Relaxed structures from a DFT study of Ge on Al's site next to interstitial H in Al2O3 (R-3c)

They can include metastable forms and reference structures, such as a clean host or a free molecule. Learned potentials proposed many of the starting structures, and made any amorphous part.

A periodic cell (Al75GeHO114), relaxed in HSE06:
191
Lattice="4.7529 10.9763 -4.3267 7.1293 -9.6043 -4.3267 -11.8822 -1.372 -4.3267" pbc="T T T"
O -0.733 -1.481 -11.9
O 1.634 0.108 -11.897
O -0.93 1.367 -11.898
Al -0.007 -0.002 -11.054
Al -0.002 -2.741 -10.576
Al -2.38 1.369 -10.573
Al 2.364 1.372 -10.571
O 5.489 -1.248 -9.752
O 5.484 1.263 -9.758
O -1.648 -5.366 -9.736
O -3.834 -4.114 -9.738
O 0.922 -4.11 -9.736
O -1.648 -2.852 -9.739
O 3.107 -2.836 -9.741
O -4.028 -1.259 -9.725
O 0.724 -1.26 -9.733
O -1.46 -0.003 -9.73
O 3.297 0.001 -9.731
O -4.026 1.257 -9.725
O 0.721 1.255 -9.73
O -1.651 2.853 -9.738
O 3.103 2.851 -9.728
O -3.837 4.115 -9.739
O 0.922 4.097 -9.735
O -1.659 5.372 -9.736
Al -4.756 -5.483 -8.891
Al 0.003 -5.485 -8.898
Al -2.378 -1.376 -8.89
Al 2.375 -1.367 -8.893
Al 7.131 -1.369 -8.895
Al -4.75 2.745 -8.89
Al -0.004 2.739 -8.891
Al 4.754 2.739 -8.895
Al -2.382 6.861 -8.898
Al -4.764 -8.232 -8.411
Al -2.373 -4.124 -8.417
Al 2.385 -4.11 -8.417
Al -4.754 0 -8.383
Al -0.001 -0.001 -8.41
Al 4.755 -0.002 -8.417
Al 9.505 0.003 -8.417
Al -2.373 4.123 -8.417
Al 2.38 4.106 -8.411
Al -4.764 8.237 -8.417
O -3.124 -8.345 -7.562
O -5.491 -6.753 -7.568
O -0.734 -6.746 -7.565
O -3.299 -5.498 -7.579
O 1.462 -5.493 -7.581
O -5.482 -4.236 -7.57
O -0.721 -4.234 -7.576
O 4.029 -4.215 -7.57
O -3.095 -2.644 -7.581
O 1.656 -2.633 -7.573
O 6.401 -2.623 -7.572
O -5.68 -1.389 -7.551
O -0.911 -1.381 -7.567
O 3.836 -1.369 -7.573
O 8.583 -1.363 -7.574
O -3.088 -0.109 -7.551
O 1.65 -0.114 -7.572
O 6.402 -0.106 -7.575
O -5.493 1.496 -7.551
O -0.721 1.487 -7.57
O 4.033 1.48 -7.574
O 8.772 1.482 -7.575
O 1.463 2.738 -7.568
O 6.212 2.74 -7.575
O -3.293 2.758 -7.581
O -5.479 4.018 -7.567
O -0.72 4.009 -7.579
O 4.033 3.999 -7.572
O 8.77 3.999 -7.574
O -7.857 5.602 -7.572
O -3.103 5.61 -7.576
O 1.658 5.583 -7.562
O -5.678 6.867 -7.573
O -0.922 6.853 -7.565
O -3.105 8.13 -7.581
O -0.96 -9.596 -7.541
Al -7.141 -6.865 -6.73
Al -2.385 -6.864 -6.726
Al 2.391 -6.851 -6.738
Al -4.735 -2.777 -6.714
Al 0.016 -2.759 -6.731
Al 4.754 -2.738 -6.728
Al 9.506 -2.733 -6.73
Al -7.168 1.372 -6.714
Al -2.358 1.405 -6.714
Al 2.385 1.365 -6.73
Al 7.129 1.372 -6.719
Al -4.75 5.51 -6.731
Al 0.006 5.483 -6.726
Al 4.756 5.483 -6.728
Al -2.393 9.613 -6.738
Al 2.376 -9.605 -6.27
Al 0.002 -5.495 -6.252
Al -2.373 6.866 -6.252
Al -4.761 -5.521 -6.25
Al 4.758 -5.478 -6.244
Al -7.174 -1.395 -6.248
Al -2.336 -1.398 -6.248
Al 2.379 -1.373 -6.25
Al 7.127 -1.369 -6.247
H -4.753 0 -6.181
Al 4.756 2.743 -6.247
Al -9.531 2.767 -6.25
Al -4.752 2.793 -6.248
Al 0.031 2.753 -6.25
Al 2.381 6.85 -6.244
Al 7.126 6.857 -6.25
O 3.103 -8.126 -5.431
O 0.927 -6.875 -5.425
O 5.67 -6.858 -5.401
O -1.642 -5.612 -5.407
O 3.105 -5.601 -5.404
O 7.839 -5.592 -5.409
O -4.029 -4.089 -5.396
O -8.785 -4.007 -5.409
O 0.743 -4.018 -5.415
O 5.478 -3.997 -5.403
O -1.422 -2.774 -5.411
O -6.201 -2.748 -5.407
O 3.298 -2.742 -5.406
O -8.822 -1.498 -5.411
O 0.732 -1.489 -5.409
O 5.48 -1.479 -5.404
O -1.65 0.12 -5.407
O 3.106 0.109 -5.412
O -8.657 1.416 -5.396
O 0.929 1.366 -5.409
O 5.675 1.373 -5.398
O -6.409 2.627 -5.407
O 3.106 2.632 -5.411
O -1.575 2.672 -5.396
O 0.743 4.239 -5.409
O 5.484 4.225 -5.404
O -4.017 4.272 -5.411
O -1.449 5.5 -5.407
O 3.304 5.485 -5.403
O 0.731 6.75 -5.401
O 5.481 6.746 -5.406
O 3.102 8.343 -5.404
O 0.916 9.607 -5.431
O -3.88 -1.712 -5.33
O -6.672 0.099 -5.33
O -3.708 1.612 -5.33
Ge -4.754 0 -4.703
Al 4.747 -8.232 -4.568
Al -2.37 -4.136 -4.567
Al 2.381 -4.119 -4.566
Al -9.527 0.003 -4.567
Al 0.001 -0.005 -4.571
Al 4.749 0.003 -4.563
Al -2.364 4.132 -4.567
Al 2.382 4.115 -4.564
Al 4.748 8.229 -4.566
Al 2.373 -6.862 -4.091
Al -4.727 -2.802 -4.08
Al 0 -2.756 -4.091
Al 4.751 -2.743 -4.083
Al -7.193 1.378 -4.08
Al -2.341 1.423 -4.08
Al 2.367 1.372 -4.09
Al 0.005 5.497 -4.084
Al 4.753 5.488 -4.083
O -5.47 -1.255 -3.295
O -0.737 -1.265 -3.254
O -3.309 0.007 -3.295
O -5.482 1.247 -3.295
O 4.009 1.257 -3.254
O 1.64 2.861 -3.252
O 1.648 -5.383 -3.246
O -0.912 -4.127 -3.243
O 3.828 -4.117 -3.245
O -3.093 -2.893 -3.214
O 1.643 -2.863 -3.247
O 4.011 -1.265 -3.241
O 1.445 -0.004 -3.249
O -0.723 1.264 -3.238
O -3.079 2.884 -3.214
O -0.913 4.133 -3.236
O 3.825 4.12 -3.243
O 1.649 5.386 -3.241
Al -2.377 -1.39 -2.412
Al 2.355 -1.38 -2.405
Al 0 2.753 -2.399
Al -0.008 0 -1.926
O 0.901 -1.38 -1.088
O -1.665 -0.111 -1.099
O 0.713 1.483 -1.081

A periodic cell (Al75GeHO114, charge -1, net moment 1 μB), relaxed in HSE06:
191
Lattice="4.7529 10.9763 -4.3267 7.1293 -9.6043 -4.3267 -11.8822 -1.372 -4.3267" pbc="T T T"
O -0.73 -1.489 -11.892
O 1.637 0.111 -11.901
O -0.924 1.375 -11.893
Al -0.003 0 -11.061
Al 0.001 -2.742 -10.578
Al -2.376 1.37 -10.578
Al 2.375 1.37 -10.577
O -1.647 -5.367 -9.738
O -3.834 -4.118 -9.737
O 0.92 -4.112 -9.735
O -1.645 -2.855 -9.744
O 3.103 -2.844 -9.738
O -4.028 -1.262 -9.727
O 0.732 -1.263 -9.735
O 5.46 -1.284 -9.694
O -1.443 -0.004 -9.744
O 3.289 -0.002 -9.73
O 5.478 1.249 -9.724
O -4.023 1.259 -9.727
O 0.731 1.257 -9.734
O -1.646 2.855 -9.737
O 3.107 2.854 -9.733
O -3.835 4.119 -9.744
O 0.923 4.097 -9.738
O -1.659 5.373 -9.738
Al -4.76 -5.487 -8.893
Al 0.005 -5.493 -8.89
Al -2.373 -1.373 -8.91
Al 2.38 -1.369 -8.892
Al 7.131 -1.356 -8.901
Al -4.754 2.748 -8.91
Al 0.002 2.738 -8.893
Al 4.766 2.734 -8.901
Al -2.375 6.867 -8.89
Al -4.762 -8.237 -8.414
Al -2.371 -4.126 -8.422
Al 2.384 -4.115 -8.415
Al -4.753 0 -8.364
Al 0.006 -0.005 -8.419
Al 4.761 0.002 -8.412
Al 9.499 0.006 -8.412
Al -2.371 4.126 -8.422
Al 2.385 4.111 -8.414
Al -4.758 8.238 -8.415
O -0.95 -9.607 -7.553
O -3.118 -8.343 -7.566
O -5.488 -6.756 -7.57
O -0.739 -6.738 -7.569
O -3.3 -5.498 -7.582
O 1.457 -5.478 -7.569
O -5.489 -4.248 -7.577
O -0.724 -4.232 -7.575
O 4.03 -4.218 -7.575
O -3.091 -2.648 -7.599
O 1.658 -2.635 -7.573
O 6.405 -2.632 -7.566
O -5.71 -1.447 -7.609
O -0.891 -1.393 -7.577
O 3.828 -1.368 -7.565
O 8.586 -1.369 -7.567
O -3.022 -0.105 -7.609
O 1.649 -0.113 -7.573
O 6.403 -0.112 -7.558
O -0.707 1.487 -7.577
O 4.026 1.481 -7.567
O 8.777 1.485 -7.558
O -5.529 1.552 -7.609
O 1.465 2.742 -7.57
O 6.207 2.743 -7.558
O -3.292 2.764 -7.599
O -5.478 4.041 -7.577
O -0.718 4.007 -7.582
O 4.023 4 -7.566
O 8.774 4.004 -7.567
O -7.856 5.601 -7.573
O -3.103 5.605 -7.575
O 1.654 5.588 -7.566
O -0.925 6.845 -7.569
O -5.677 6.87 -7.573
O -3.115 8.117 -7.569
O 1.571 -8.275 -7.472
Al -7.139 -6.864 -6.733
Al -2.381 -6.864 -6.731
Al 2.372 -6.855 -6.712
Al -4.737 -2.797 -6.729
Al 0.023 -2.764 -6.731
Al 4.754 -2.742 -6.735
Al 9.507 -2.735 -6.733
Al -7.183 1.384 -6.729
Al -2.34 1.412 -6.729
Al 2.383 1.366 -6.733
Al 7.129 1.372 -6.713
Al -4.748 5.518 -6.731
Al 0.004 5.487 -6.731
Al 4.754 5.486 -6.735
Al -2.38 9.598 -6.712
H -4.753 0 -6.524
Al 4.751 -5.487 -6.25
Al -7.188 -1.412 -6.28
Al -2.314 -1.403 -6.28
Al 2.378 -1.374 -6.251
Al 7.127 -1.372 -6.251
Al 4.754 2.745 -6.251
Al -4.759 2.814 -6.28
Al 2.378 6.86 -6.25
Al 7.126 6.86 -6.251
Al -4.759 -5.521 -6.249
Al -0.003 -5.493 -6.245
Al -9.531 2.765 -6.249
Al 0.031 2.755 -6.249
Al -2.371 6.861 -6.245
O 3.095 -8.113 -5.397
O 5.671 -6.862 -5.406
O 0.91 -6.831 -5.367
O -1.652 -5.604 -5.408
O 3.106 -5.592 -5.403
O 7.839 -5.593 -5.411
O -4.036 -4.081 -5.403
O -8.782 -4.008 -5.408
O 0.738 -4.01 -5.411
O 5.475 -4.006 -5.407
O -1.426 -2.771 -5.415
O -6.207 -2.737 -5.411
O 3.293 -2.747 -5.408
O -3.891 -1.709 -5.401
O -8.817 -1.497 -5.415
O 0.731 -1.485 -5.408
O 5.47 -1.493 -5.417
O -6.665 0.107 -5.401
O -1.656 0.11 -5.411
O 3.102 0.107 -5.417
O -8.646 1.419 -5.403
O 0.928 1.365 -5.412
O 5.674 1.375 -5.4
O -3.704 1.602 -5.401
O -6.397 2.627 -5.411
O 3.103 2.635 -5.411
O -1.578 2.661 -5.403
O 0.743 4.24 -5.411
O 5.477 4.241 -5.417
O -4.018 4.267 -5.415
O -1.45 5.488 -5.408
O 3.298 5.493 -5.407
O 0.727 6.752 -5.406
O 5.479 6.754 -5.408
O 3.109 8.338 -5.403
O 0.931 9.608 -5.397
Ge -4.753 0 -5.044
Al 4.737 -8.239 -4.575
Al -2.388 -4.124 -4.569
Al 2.377 -4.122 -4.565
Al -9.508 0.013 -4.569
Al -0.007 -0.002 -4.563
Al 4.749 -0.003 -4.583
Al -2.365 4.111 -4.569
Al 2.38 4.121 -4.567
Al 4.747 8.234 -4.565
Al 2.374 -6.869 -4.086
Al -0.003 -2.751 -4.089
Al 4.745 -2.747 -4.093
Al 2.364 1.372 -4.095
Al -0.001 5.498 -4.088
Al 4.753 5.496 -4.093
Al -4.75 -2.741 -4.043
Al -7.129 1.367 -4.043
Al -2.382 1.374 -4.043
O 3.992 -1.276 -3.25
O 4.004 1.256 -3.273
O 1.641 2.863 -3.255
O 3.818 4.132 -3.25
O 1.653 -5.376 -3.239
O -0.915 -4.126 -3.248
O 3.83 -4.116 -3.246
O -3.088 -2.879 -3.226
O 1.642 -2.863 -3.246
O -0.72 -1.268 -3.243
O 1.449 -0.001 -3.248
O -0.713 1.265 -3.242
O -3.092 2.881 -3.226
O -0.914 4.127 -3.24
O 1.645 5.386 -3.243
O -5.502 -1.362 -3.145
O -3.199 0.032 -3.145
Al -2.37 -1.372 -2.385
Al 2.347 -1.382 -2.404
Al -0.002 2.749 -2.404
Al -4.753 0 -2.055
Al -0.004 0.004 -1.918
O 0.911 -1.379 -1.085
O 0.725 1.489 -1.081
O -1.619 -0.117 -1.041

A periodic cell (Al75GeHO114, charge -2), relaxed in HSE06:
191
Lattice="4.7529 10.9763 -4.3267 7.1293 -9.6043 -4.3267 -11.8822 -1.372 -4.3267" pbc="T T T"
O -0.72 -1.489 -11.909
O 1.648 0.107 -11.911
O -0.924 1.374 -11.927
Al -0.002 0.012 -11.071
Al 0.001 -2.738 -10.58
Al -2.356 1.38 -10.572
Al 2.359 1.386 -10.572
O -1.474 -0.058 -9.813
O 0.714 1.243 -9.773
O -1.658 2.877 -9.774
O 3.163 2.869 -9.813
O 0.943 4.113 -9.773
O -1.69 5.421 -9.813
O -1.638 -5.373 -9.719
O -3.829 -4.108 -9.729
O 0.905 -4.107 -9.73
O -1.647 -2.86 -9.733
O 3.102 -2.847 -9.739
O -4.029 -1.261 -9.735
O 0.733 -1.273 -9.743
O 5.466 -1.25 -9.732
O 3.292 0.009 -9.736
O -4.015 1.261 -9.736
O 5.483 1.258 -9.735
O -3.846 4.118 -9.743
Al -4.751 -5.489 -8.897
Al 0.002 -5.491 -8.891
Al -2.379 -1.371 -8.899
Al 2.376 -1.367 -8.891
Al 7.119 -1.33 -8.894
Al -4.749 2.742 -8.891
Al 4.753 2.742 -8.899
Al -2.375 6.862 -8.899
Al 0 2.744 -8.744
Al -4.753 -8.232 -8.464
Al -0.008 -0.012 -8.454
Al -2.384 4.129 -8.454
Al 2.391 4.116 -8.454
Al -2.373 -4.117 -8.407
Al 2.348 -4.103 -8.413
Al -4.747 0.004 -8.409
Al 4.746 0.003 -8.409
Al 9.508 0.007 -8.408
Al -4.755 8.23 -8.407
O -0.861 1.382 -7.773
O 1.609 2.68 -7.772
O -0.749 4.17 -7.772
O -0.923 -9.614 -7.58
O -3.105 -8.347 -7.6
O -5.478 -6.747 -7.6
O -0.727 -6.739 -7.582
O -3.293 -5.486 -7.584
O 1.445 -5.485 -7.566
O -5.472 -4.225 -7.58
O -0.727 -4.224 -7.567
O 3.983 -4.204 -7.564
O -3.105 -2.638 -7.572
O 1.642 -2.633 -7.569
O 6.398 -2.603 -7.565
O -5.663 -1.379 -7.571
O -0.924 -1.389 -7.584
O 3.836 -1.378 -7.58
O 8.591 -1.354 -7.555
O -3.116 -0.127 -7.571
O 1.653 -0.135 -7.588
O 6.401 -0.098 -7.572
O -5.488 1.483 -7.58
O 4.044 1.481 -7.572
O 8.77 1.49 -7.58
O 6.213 2.747 -7.572
O -3.32 2.752 -7.588
O -5.478 4.011 -7.569
O 4.041 4.011 -7.584
O 8.774 4.008 -7.584
O -7.85 5.608 -7.566
O -3.118 5.611 -7.584
O 1.667 5.615 -7.588
O -5.672 6.858 -7.567
O -0.928 6.878 -7.571
O -3.109 8.124 -7.572
Al -2.347 1.39 -6.766
Al 2.346 1.389 -6.766
Al 0.001 5.454 -6.766
Al -7.118 -6.865 -6.744
Al -2.386 -6.868 -6.744
Al 2.359 -6.857 -6.712
Al -4.748 -2.755 -6.726
Al -0.002 -2.743 -6.726
Al 4.748 -2.74 -6.724
Al 9.517 -2.731 -6.712
Al -7.124 1.374 -6.724
Al 7.136 1.383 -6.726
Al -4.752 5.489 -6.726
Al 4.753 5.487 -6.726
Al -2.389 9.606 -6.726
Al 2.371 -9.599 -6.251
Al -0.006 -5.49 -6.253
Al -7.132 -1.379 -6.251
Al -2.377 -1.363 -6.257
Al 7.136 -1.37 -6.251
Al 4.745 2.739 -6.257
Al -2.368 6.857 -6.257
Al 7.134 6.856 -6.253
Al -4.756 -5.509 -6.245
Al 4.747 -5.486 -6.229
Al 2.381 -1.353 -6.239
Al -9.502 2.748 -6.229
Al -4.739 2.731 -6.239
Al 2.357 6.855 -6.239
Ge 0 2.744 -5.794
O 3.096 -8.122 -5.402
O 0.923 -6.856 -5.407
O 5.671 -6.865 -5.423
O -1.64 -5.589 -5.416
O 3.096 -5.592 -5.392
O 7.854 -5.595 -5.423
O -8.783 -4.004 -5.407
O -4.03 -4.013 -5.41
O 0.728 -4.022 -5.403
O 5.467 -3.992 -5.393
O -6.207 -2.74 -5.408
O -1.462 -2.749 -5.413
O 3.296 -2.739 -5.405
O -8.773 -1.49 -5.402
O -4.027 -1.501 -5.406
O 0.728 -1.535 -5.396
O 5.501 -1.492 -5.404
O -6.42 0.099 -5.404
O -1.642 0.114 -5.414
O 3.207 0.068 -5.414
O 1.099 1.084 -5.355
O -3.921 1.305 -5.414
O -8.568 1.378 -5.393
O 5.689 1.379 -5.406
O -6.397 2.631 -5.404
O -1.988 2.623 -5.355
O 3.099 2.637 -5.414
O 5.488 4.225 -5.413
O -4.07 4.253 -5.396
O 0.888 4.526 -5.355
O -1.457 5.482 -5.414
O 3.341 5.515 -5.396
O 5.496 6.758 -5.403
O 0.713 6.86 -5.414
O 3.1 8.34 -5.405
O 0.918 9.626 -5.404
Al 4.752 -8.23 -4.57
Al -2.381 -4.119 -4.564
Al 2.378 -4.112 -4.564
Al -9.508 -0.001 -4.57
Al -4.785 -0.029 -4.568
Al 4.794 -0.013 -4.568
Al 4.748 8.232 -4.564
Al -0.008 -0.068 -4.529
Al 2.44 4.144 -4.529
Al -2.432 4.157 -4.529
H 0 2.745 -4.26
Al 2.375 -6.857 -4.08
Al -4.753 -2.751 -4.083
Al 0.002 -2.775 -4.086
Al 4.757 -2.749 -4.081
Al 2.416 1.315 -4.081
Al -7.137 1.371 -4.081
Al -2.446 1.366 -4.081
Al 4.778 5.506 -4.086
Al 0.029 5.551 -4.081
O 3.823 -4.12 -3.256
O -3.102 -2.849 -3.253
O 1.645 -5.377 -3.24
O -0.917 -4.121 -3.242
O 1.652 -2.866 -3.239
O -5.492 -1.267 -3.245
O -0.727 -1.308 -3.237
O 4.037 -1.274 -3.228
O -3.321 -0.017 -3.239
O 1.465 -0.034 -3.187
O -0.797 1.157 -3.191
O 4.052 1.249 -3.239
O -5.499 1.257 -3.228
O 1.773 2.848 -3.191
O -3.139 2.864 -3.187
O 3.873 4.141 -3.237
O -0.977 4.228 -3.191
O 1.673 5.403 -3.187
Al 0 2.744 -2.535
Al -2.378 -1.378 -2.397
Al 2.382 -1.388 -2.386
Al 0.001 -0.005 -1.902
O 0.918 -1.383 -1.066
O -1.653 -0.129 -1.067
O 0.733 1.484 -1.096

A periodic cell (Al75GeHO114), relaxed in DD-r2SCAN (32.2% exact exchange):
191
Lattice="4.7188 10.8976 -4.2966 7.0782 -9.5354 -4.2966 -11.797 -1.3622 -4.2966" pbc="T T T"
O -0.728 -1.47 -11.817
O 1.622 0.107 -11.814
O -0.923 1.357 -11.816
Al -0.007 -0.002 -10.976
Al -0.002 -2.721 -10.503
Al -2.363 1.359 -10.501
Al 2.348 1.361 -10.497
O -1.636 -5.329 -9.668
O -3.807 -4.084 -9.669
O 0.915 -4.08 -9.668
O -1.636 -2.831 -9.67
O 3.085 -2.815 -9.673
O -3.999 -1.251 -9.657
O 0.72 -1.252 -9.665
O 5.451 -1.239 -9.685
O -1.45 -0.003 -9.663
O 3.273 0.001 -9.664
O -3.996 1.249 -9.657
O 0.717 1.247 -9.662
O 5.446 1.254 -9.691
O -1.639 2.832 -9.669
O 3.081 2.83 -9.66
O -3.81 4.085 -9.67
O 0.915 4.068 -9.667
O -1.647 5.334 -9.668
Al -4.722 -5.444 -8.828
Al 0.003 -5.446 -8.835
Al -2.361 -1.365 -8.827
Al 2.359 -1.357 -8.83
Al 7.081 -1.359 -8.832
Al -4.717 2.724 -8.827
Al -0.004 2.719 -8.828
Al 4.72 2.719 -8.832
Al -2.365 6.811 -8.835
Al -4.73 -8.173 -8.353
Al -2.356 -4.094 -8.358
Al 2.368 -4.08 -8.359
Al -0.001 -0.002 -8.352
Al 4.721 -0.002 -8.36
Al 9.437 0.003 -8.36
Al -2.356 4.093 -8.358
Al 2.363 4.077 -8.353
Al -4.729 8.177 -8.359
Al -4.719 0 -8.324
O -0.952 -9.527 -7.488
O -3.102 -8.284 -7.51
O -5.451 -6.705 -7.515
O -0.729 -6.698 -7.512
O -3.274 -5.459 -7.525
O 1.453 -5.454 -7.529
O -5.443 -4.205 -7.517
O -0.716 -4.204 -7.522
O 4 -4.184 -7.517
O -3.073 -2.626 -7.526
O 1.644 -2.615 -7.52
O 6.355 -2.605 -7.519
O -5.64 -1.381 -7.501
O -0.903 -1.372 -7.514
O 3.81 -1.36 -7.52
O 8.522 -1.354 -7.522
O -3.064 -0.107 -7.501
O 1.638 -0.113 -7.519
O 6.356 -0.105 -7.522
O -5.454 1.487 -7.501
O -0.716 1.475 -7.517
O 4.004 1.469 -7.522
O 8.709 1.47 -7.522
O -3.269 2.738 -7.526
O 1.453 2.718 -7.515
O 6.168 2.72 -7.522
O -5.44 3.99 -7.514
O -0.715 3.98 -7.525
O 4.004 3.971 -7.519
O 8.707 3.97 -7.522
O 1.646 5.542 -7.51
O -7.801 5.561 -7.519
O -3.081 5.568 -7.522
O -5.637 6.818 -7.52
O -0.914 6.804 -7.512
O -3.082 8.072 -7.529
Al -7.089 -6.816 -6.682
Al -2.368 -6.815 -6.678
Al 2.374 -6.803 -6.692
Al -4.701 -2.756 -6.666
Al 0.016 -2.739 -6.683
Al 4.721 -2.719 -6.68
Al 9.438 -2.714 -6.682
Al -7.115 1.362 -6.666
Al -2.341 1.393 -6.666
Al 2.368 1.355 -6.682
Al 7.078 1.362 -6.671
Al 0.007 5.443 -6.678
Al 4.722 5.443 -6.68
Al -4.715 5.47 -6.683
Al -2.374 9.544 -6.692
Al 2.359 -9.536 -6.228
Al -4.727 -5.48 -6.207
Al 0.002 -5.456 -6.209
Al 4.723 -5.44 -6.201
Al -7.121 -1.385 -6.205
Al -2.319 -1.388 -6.205
Al 2.363 -1.364 -6.207
Al 7.077 -1.359 -6.204
Al -9.461 2.746 -6.207
Al 0.03 2.733 -6.207
Al 4.722 2.723 -6.204
Al -4.717 2.772 -6.205
Al -2.356 6.816 -6.209
Al 2.365 6.801 -6.201
Al 7.075 6.808 -6.207
H -4.719 0 -6.133
O 3.082 -8.069 -5.394
O 0.92 -6.826 -5.388
O 5.629 -6.809 -5.364
O -1.63 -5.571 -5.369
O 3.083 -5.56 -5.367
O 7.784 -5.552 -5.371
O -3.999 -4.059 -5.358
O -8.722 -3.979 -5.371
O 0.738 -3.99 -5.377
O 5.44 -3.97 -5.366
O -1.413 -2.754 -5.373
O -6.157 -2.728 -5.37
O 3.274 -2.723 -5.368
O -8.757 -1.487 -5.373
O 0.727 -1.477 -5.371
O 5.441 -1.469 -5.367
O -1.638 0.118 -5.37
O 3.085 0.107 -5.374
O -8.594 1.405 -5.358
O 0.922 1.356 -5.371
O 5.634 1.363 -5.36
O -6.363 2.608 -5.37
O 3.085 2.613 -5.373
O -1.565 2.653 -5.358
O -3.987 4.24 -5.373
O 0.737 4.207 -5.371
O 5.445 4.195 -5.367
O 3.279 5.446 -5.366
O -1.439 5.46 -5.369
O 0.726 6.702 -5.364
O 5.442 6.698 -5.368
O 3.08 8.283 -5.367
O 0.909 9.537 -5.394
O -3.854 -1.693 -5.288
O -6.618 0.096 -5.288
O -3.686 1.596 -5.288
Ge -4.719 0 -4.671
Al 4.714 -8.173 -4.536
Al -2.353 -4.106 -4.534
Al 2.364 -4.09 -4.534
Al -9.458 0.003 -4.534
Al 0.001 -0.005 -4.538
Al 4.717 0.002 -4.53
Al -2.347 4.102 -4.534
Al 2.365 4.086 -4.531
Al 4.714 8.17 -4.534
Al 2.356 -6.813 -4.063
Al -4.693 -2.781 -4.052
Al 0.001 -2.736 -4.063
Al 4.718 -2.724 -4.055
Al -7.14 1.367 -4.052
Al -2.324 1.412 -4.052
Al 2.351 1.362 -4.062
Al 4.72 5.448 -4.055
Al 0.005 5.457 -4.056
O -5.431 -1.243 -3.277
O -3.287 0.004 -3.277
O -5.44 1.238 -3.277
O 1.636 -5.345 -3.224
O -0.905 -4.097 -3.221
O 3.802 -4.088 -3.222
O -3.071 -2.872 -3.191
O 1.632 -2.842 -3.224
O -0.732 -1.257 -3.232
O 3.982 -1.257 -3.218
O 1.436 -0.004 -3.226
O 3.981 1.249 -3.23
O -0.718 1.255 -3.215
O 1.628 2.839 -3.229
O -3.056 2.863 -3.191
O -0.905 4.103 -3.213
O 3.798 4.091 -3.22
O 1.637 5.348 -3.218
Al -2.36 -1.38 -2.395
Al 2.339 -1.37 -2.387
Al 0 2.733 -2.381
Al -0.007 0 -1.913
O 0.894 -1.37 -1.08
O -1.653 -0.109 -1.092
O 0.709 1.472 -1.073
